Relaxed structures from a DFT study of CHCHCH adsorbed on Si-terminated MnP-type RhSi(011) (axes b < a < c)

They can include metastable forms and reference structures, such as a clean host or a free molecule. Learned potentials proposed many of the starting structures, and made any amorphous part.

A slab (C3H3Rh48Si48), relaxed in rev-vdW-DF2 with the first 48 atoms held:
102
Lattice="13.2151 0 0 -5.5688 11.9845 0 0 0 22.5" pbc="T T F"
Si 12.645 1.027 6
Si 5.431 1.414 6
Si 7.949 4.023 6
Si 0.735 4.41 6
Si 3.253 7.019 6
Si 9.255 7.406 6
Si -1.443 10.016 6
Si 4.559 10.403 6
Rh 10.353 0.718 6.726
Rh 1.421 2.201 6.726
Rh 5.657 3.714 6.726
Rh 9.94 5.197 6.726
Rh 0.961 6.71 6.726
Rh 5.244 8.194 6.726
Rh -3.735 9.707 6.726
Rh 0.548 11.19 6.726
Rh 3.475 0.243 6.992
Rh 7.711 1.756 6.992
Rh -1.221 3.239 6.992
Rh 3.015 4.752 6.992
Rh 7.298 6.235 6.992
Rh -1.681 7.748 6.992
Rh 2.602 9.231 6.992
Rh 6.838 10.744 6.992
Si 3.701 2.543 7.718
Si 9.702 2.93 7.718
Si -0.995 5.539 7.718
Si 5.006 5.926 7.718
Si 7.524 8.535 7.718
Si 0.31 8.922 7.718
Si 2.828 11.531 7.718
Si -4.386 11.918 7.718
Si 0.161 2.173 8.795
Si 6.162 2.559 8.795
Si 8.68 5.169 8.795
Si 1.466 5.556 8.795
Si 3.984 8.165 8.795
Si -3.23 8.552 8.795
Si -0.712 11.161 8.795
Si 5.289 11.548 8.795
Rh 6.848 0.35 9.521
Rh 11.084 1.863 9.521
Rh 2.152 3.346 9.521
Rh 6.388 4.859 9.521
Rh -2.544 6.343 9.521
Rh 1.692 7.856 9.521
Rh 5.975 9.339 9.521
Rh -3.004 10.852 9.521
Rh 4.224 1.397 9.734
Rh 8.438 2.925 9.732
Rh -0.472 4.39 9.731
Rh 8.057 7.391 9.691
Rh -0.953 8.914 9.733
Rh 3.353 10.381 9.728
Rh 7.569 11.904 9.737
Rh 3.758 5.94 9.763
Si 5.777 7.092 10.449
Si 9.122 0.71 10.475
Si 1.93 1.081 10.489
Si 4.438 3.709 10.486
Si 10.449 4.076 10.474
Si -0.278 6.701 10.476
Si 8.249 9.688 10.501
Si 1.055 10.072 10.478
Si 2.27 6.755 11.647
Si 5.605 0.46 11.667
Si 11.71 0.772 11.669
Si 0.917 3.447 11.668
Si 6.959 3.811 11.717
Si 9.435 6.458 11.653
Si 4.771 9.425 11.668
Si -2.401 9.779 11.677
Rh 7.139 6.165 12.121
Rh 3.012 4.543 12.223
Rh 2.438 9.14 12.243
Rh 3.305 0.163 12.266
Rh 7.703 1.577 12.25
Rh -1.387 3.154 12.251
Rh -1.688 7.57 12.261
Rh 6.825 10.542 12.267
Rh 4.468 7.107 12.437
Rh 0.713 1.161 12.504
Rh 5.015 2.638 12.486
Rh 9.223 4.154 12.481
Rh 0.304 5.625 12.494
Rh 8.824 8.612 12.517
Rh -0.16 10.15 12.498
Rh 4.137 11.613 12.488
Si 9.931 1.94 13.027
Si -2.002 5.33 13.035
Si 0.535 7.937 13.041
Si 1.839 11.326 13.025
Si 2.714 2.346 13.071
Si -4.172 10.921 13.062
Si 6.548 8.255 13.22
Si 5.232 4.95 13.29
C 5.181 7.799 14.411
H 4.592 8.657 14.759
C 5.47 5.389 15.072
C 5.312 6.712 15.367
H 5.636 4.67 15.88
H 5.271 7.019 16.423

A slab (C3H3Rh48Si48), relaxed in rev-vdW-DF2 with the first 48 atoms held:
102
Lattice="13.2151 0 0 -5.5688 11.9845 0 0 0 22.5" pbc="T T F"
Si 12.645 1.027 6
Si 5.431 1.414 6
Si 7.949 4.023 6
Si 0.735 4.41 6
Si 3.253 7.019 6
Si 9.255 7.406 6
Si -1.443 10.016 6
Si 4.559 10.403 6
Rh 10.353 0.718 6.726
Rh 1.421 2.201 6.726
Rh 5.657 3.714 6.726
Rh 9.94 5.197 6.726
Rh 0.961 6.71 6.726
Rh 5.244 8.194 6.726
Rh -3.735 9.707 6.726
Rh 0.548 11.19 6.726
Rh 3.475 0.243 6.992
Rh 7.711 1.756 6.992
Rh -1.221 3.239 6.992
Rh 3.015 4.752 6.992
Rh 7.298 6.235 6.992
Rh -1.681 7.748 6.992
Rh 2.602 9.231 6.992
Rh 6.838 10.744 6.992
Si 3.701 2.543 7.718
Si 9.702 2.93 7.718
Si -0.995 5.539 7.718
Si 5.006 5.926 7.718
Si 7.524 8.535 7.718
Si 0.31 8.922 7.718
Si 2.828 11.531 7.718
Si -4.386 11.918 7.718
Si 0.161 2.173 8.795
Si 6.162 2.559 8.795
Si 8.68 5.169 8.795
Si 1.466 5.556 8.795
Si 3.984 8.165 8.795
Si -3.23 8.552 8.795
Si -0.712 11.161 8.795
Si 5.289 11.548 8.795
Rh 6.848 0.35 9.521
Rh 11.084 1.863 9.521
Rh 2.152 3.346 9.521
Rh 6.388 4.859 9.521
Rh -2.544 6.343 9.521
Rh 1.692 7.856 9.521
Rh 5.975 9.339 9.521
Rh -3.004 10.852 9.521
Rh 8.44 2.921 9.731
Rh -0.467 4.391 9.726
Rh 3.742 5.916 9.721
Rh 8.05 7.397 9.741
Rh -0.953 8.912 9.728
Rh 3.352 10.382 9.73
Rh 7.563 11.908 9.722
Rh 4.223 1.391 9.752
Si 9.117 0.707 10.48
Si 1.941 1.093 10.469
Si 4.415 3.713 10.47
Si 10.45 4.079 10.473
Si -0.262 6.695 10.473
Si 5.75 7.075 10.487
Si 8.243 9.712 10.494
Si 1.056 10.069 10.475
Si -2.426 9.779 11.644
Si 5.609 0.454 11.654
Si 11.678 0.764 11.658
Si 0.964 3.414 11.711
Si 7 3.793 11.672
Si 9.427 6.45 11.667
Si 2.318 6.774 11.663
Si 4.746 9.448 11.673
Rh -1.381 3.153 12.23
Rh 3.015 4.567 12.238
Rh -1.683 7.565 12.238
Rh 3.319 0.125 12.251
Rh 7.702 1.578 12.256
Rh 7.128 6.154 12.267
Rh 2.434 9.152 12.256
Rh 6.834 10.546 12.282
Rh 0.67 1.118 12.382
Rh 4.998 2.62 12.449
Rh 9.235 4.158 12.494
Rh 0.322 5.619 12.488
Rh 4.537 7.156 12.503
Rh 8.841 8.628 12.481
Rh -0.169 10.15 12.483
Rh 4.128 11.624 12.503
Si 9.934 1.949 13.035
Si -1.977 5.331 13.021
Si 0.538 7.93 13.028
Si 1.826 11.326 13.038
Si 5.214 4.923 13.054
Si 6.533 8.33 13.064
Si 2.712 2.313 13.243
Si -4.166 10.937 13.239
C -2.745 11.475 14.338
H -2.123 10.641 14.691
C 2.421 1.875 15.017
C 2.615 0.559 15.309
H 2.181 2.59 15.809
H 2.604 0.236 16.361

A slab (C3H3Rh48Si48), relaxed in rev-vdW-DF2 with the first 48 atoms held:
102
Lattice="13.2151 0 0 -5.5688 11.9845 0 0 0 22.5" pbc="T T F"
Si 12.645 1.027 6
Si 5.431 1.414 6
Si 7.949 4.023 6
Si 0.735 4.41 6
Si 3.253 7.019 6
Si 9.255 7.406 6
Si -1.443 10.016 6
Si 4.559 10.403 6
Rh 10.353 0.718 6.726
Rh 1.421 2.201 6.726
Rh 5.657 3.714 6.726
Rh 9.94 5.197 6.726
Rh 0.961 6.71 6.726
Rh 5.244 8.194 6.726
Rh -3.735 9.707 6.726
Rh 0.548 11.19 6.726
Rh 3.475 0.243 6.992
Rh 7.711 1.756 6.992
Rh -1.221 3.239 6.992
Rh 3.015 4.752 6.992
Rh 7.298 6.235 6.992
Rh -1.681 7.748 6.992
Rh 2.602 9.231 6.992
Rh 6.838 10.744 6.992
Si 3.701 2.543 7.718
Si 9.702 2.93 7.718
Si -0.995 5.539 7.718
Si 5.006 5.926 7.718
Si 7.524 8.535 7.718
Si 0.31 8.922 7.718
Si 2.828 11.531 7.718
Si -4.386 11.918 7.718
Si 0.161 2.173 8.795
Si 6.162 2.559 8.795
Si 8.68 5.169 8.795
Si 1.466 5.556 8.795
Si 3.984 8.165 8.795
Si -3.23 8.552 8.795
Si -0.712 11.161 8.795
Si 5.289 11.548 8.795
Rh 6.848 0.35 9.521
Rh 11.084 1.863 9.521
Rh 2.152 3.346 9.521
Rh 6.388 4.859 9.521
Rh -2.544 6.343 9.521
Rh 1.692 7.856 9.521
Rh 5.975 9.339 9.521
Rh -3.004 10.852 9.521
Rh 4.224 1.394 9.732
Rh 8.447 2.924 9.739
Rh 3.743 5.915 9.725
Rh 8.045 7.386 9.729
Rh 3.35 10.38 9.728
Rh 7.567 11.91 9.732
Rh -0.453 4.412 9.763
Rh -0.954 8.913 9.757
Si 9.124 0.706 10.487
Si 1.932 1.078 10.478
Si 4.429 3.701 10.477
Si 10.469 4.067 10.489
Si -0.261 6.727 10.488
Si 5.747 7.076 10.475
Si 8.249 9.698 10.471
Si 1.068 10.066 10.478
Si 9.441 6.418 11.635
Si 5.621 0.451 11.671
Si 11.697 0.793 11.671
Si 0.902 3.423 11.674
Si 7 3.774 11.66
Si 2.28 6.789 11.653
Si 4.733 9.444 11.663
Si -2.386 9.771 11.657
Rh 3.008 4.563 12.236
Rh 7.131 6.15 12.244
Rh 3.318 0.153 12.254
Rh 7.709 1.567 12.27
Rh -1.403 3.136 12.3
Rh -1.723 7.561 12.267
Rh 2.44 9.142 12.254
Rh 6.832 10.557 12.255
Rh 0.294 5.569 12.445
Rh 0.718 1.146 12.499
Rh 5.011 2.63 12.499
Rh 9.224 4.152 12.468
Rh 4.526 7.147 12.49
Rh 8.829 8.614 12.475
Rh -0.161 10.131 12.475
Rh 4.138 11.616 12.5
Si 2.716 2.329 13.04
Si 5.233 4.94 13.032
Si 6.525 8.322 13.033
Si -4.154 10.918 13.035
Si 1.833 11.305 13.049
Si 9.932 1.933 13.07
Si -2.011 5.298 13.19
Si 0.552 7.925 13.162
C -2.015 6.756 14.37
C 0.467 6.701 14.567
H -2.94 7.025 14.891
C -0.812 6.65 15.133
H 1.337 6.434 15.174
H -0.91 6.501 16.219
